Relaxed point defects in NaMg4P3 (R-3m)

Each is one defect in a periodic cell, named by the atoms that it adds and removes. Nearby atoms may have rearranged, and its site needn't be the most stable one. Unless it was free, the lattice is the bulk crystal's, which may come from another functional.

One interstitial P atom (Mg32Na8P25, net moment 1 μB), relaxed in r2SCAN with the lattice free:
65
Lattice="-8.5363 -7.3877 -0.0517 -8.5985 7.4595 -0.0354 0.0269 -19.808 -10.9817" pbc="T T T"
Na -6.418 -15.979 -10.996
P -12.932 -14.863 -9.357
P -10.686 -18.538 -9.179
P -6.403 -18.541 -9.159
P -10.744 -11.037 -9.197
P -8.574 -22.253 -9.143
P -8.612 -14.799 -9.059
P -4.318 -14.797 -9.115
P -6.449 -11.125 -9.123
Mg -6.428 -21.023 -8.892
Mg -12.828 -17.308 -8.822
Mg -8.548 -17.291 -8.832
Mg -10.812 -13.573 -8.759
Mg -10.698 -21.003 -8.741
Mg -4.307 -17.26 -8.699
Mg -8.565 -9.868 -8.744
Mg -6.459 -13.576 -8.633
Mg -13.088 -14.9 -6.852
Mg -15.032 -11.125 -6.707
Mg -10.759 -10.793 -6.705
Mg -8.432 -14.971 -6.592
Mg -4.272 -14.769 -6.619
Mg -2.103 -11.156 -6.644
Mg -6.42 -11.104 -6.64
Mg -8.589 -7.373 -6.633
P -11.397 -13.158 -6.252
P -6.347 -13.54 -5.566
P -4.276 -9.88 -5.568
P -12.915 -9.707 -5.619
P -10.724 -6.139 -5.566
P -8.574 -9.856 -5.529
P -6.503 -6.197 -5.531
P -8.533 -2.57 -5.514
P -9.989 -13.966 -4.897
Mg -10.747 -8.581 -4.454
Mg -6.43 -8.633 -4.458
Mg -14.953 -8.54 -4.477
Mg -8.578 -4.968 -4.479
Mg -12.86 -4.904 -4.5
Mg -4.418 -4.766 -4.506
Mg -2.091 -8.944 -4.393
Mg -8.298 -12.224 -4.297
Mg -6.391 -6.161 -2.465
Mg -10.688 -6.121 -2.408
Mg -8.543 -2.477 -2.398
Mg -12.883 -2.409 -2.389
Mg -10.637 1.296 -2.374
Mg -8.558 -9.817 -2.327
Mg -4.302 -2.446 -2.265
Mg -6.422 1.286 -2.205
P -10.701 -8.586 -1.97
P -6.401 -8.612 -1.974
P -12.812 -4.871 -2.007
P -8.532 -4.939 -1.982
P -4.238 -4.938 -2.038
P -10.705 -1.24 -1.936
P -6.447 -1.196 -1.938
P -8.517 2.585 -1.776
Na -8.524 -7.36 -0.065
Na -6.432 -3.758 -0.102
Na -10.707 -3.658 -0.084
Na -12.889 0.043 -0.103
Na -8.619 0.005 -0.066
Na -10.738 3.765 -0.076
Na -4.258 0.066 -0.049
